Relaxed point defects in ZrSc2Ga (Pnma)

Each is one defect in a periodic cell, named by the atoms that it adds and removes. Nearby atoms may have rearranged, and its site needn't be the most stable one. Unless it was free, the lattice is the bulk crystal's, which may come from another functional.

One interstitial N atom (Ga16NSc32Zr16), relaxed in r2SCAN with the lattice free:
65
Lattice="-0.1043 -0.0205 -11.5508 -7.2739 -8.4236 5.6944 -14.4594 0.0532 22.9701" pbc="T T T"
Sc -1.355 -0.429 -7.789
Ga -2.89 -2.088 -6.197
Sc -5.808 -4.7 -3.749
Zr -3.94 -2.113 -3.583
N -3.687 -4.207 -2.92
Ga -6.492 -2.077 -2.498
Sc -1.381 -0.422 -2.018
Sc -4.848 -3.747 -1.024
Sc -4.986 -0.39 -0.921
Zr -7.028 -6.304 -0.787
Ga -2.833 -2.023 -0.316
Zr -7.542 -2.076 0.59
Sc -9.651 -4.682 0.74
Sc -9.661 -7.923 0.761
Sc -5.976 -4.652 1.93
Zr -3.775 -2.064 2.299
Ga -8.168 -6.297 2.411
Ga -6.404 -2.082 3.183
Zr -10.776 -6.266 3.427
Sc -8.614 -3.729 3.638
Sc -8.589 -0.456 3.664
Sc -4.959 -3.732 4.832
Sc -4.98 -0.427 4.89
Zr -7.03 -6.289 5.006
Ga -10.073 -2.081 5.3
Ga -11.783 -6.265 6.059
Zr -7.487 -2.103 6.437
Sc -9.598 -4.656 6.538
Sc -9.585 -7.897 6.568
Sc -13.22 -7.907 7.7
Sc -13.298 -4.631 7.712
Zr -11.16 -2.098 7.908
Ga -8.042 -6.257 8.157
Ga -13.792 -2.104 8.974
Zr -10.673 -6.263 9.223
Sc -8.535 -3.73 9.419
Sc -8.613 -0.454 9.431
Sc -12.236 -3.705 10.592
Sc -12.248 -0.464 10.563
Zr -14.347 -6.258 10.694
Ga -10.05 -2.096 11.072
Ga -11.76 -6.28 11.831
Zr -14.803 -2.072 12.124
Sc -16.853 -7.934 12.241
Sc -16.874 -4.629 12.299
Sc -13.245 -7.905 13.467
Sc -13.219 -4.632 13.493
Zr -11.057 -2.095 13.704
Ga -15.429 -6.279 13.948
Ga -13.665 -2.064 14.72
Zr -18.058 -6.297 14.832
Sc -15.857 -3.709 15.2
Sc -12.183 -3.679 16.391
Sc -12.172 -0.438 16.37
Zr -14.292 -6.285 16.541
Ga -19 -6.338 17.447
Zr -14.805 -2.057 17.918
Sc -16.848 -7.971 18.052
Sc -16.986 -4.614 18.155
Sc -20.453 -7.939 19.149
Ga -15.341 -6.284 19.629
Zr -17.894 -6.248 20.714
Sc -16.025 -3.661 20.88
Ga -18.944 -6.273 23.328
Sc -20.478 -7.932 24.92
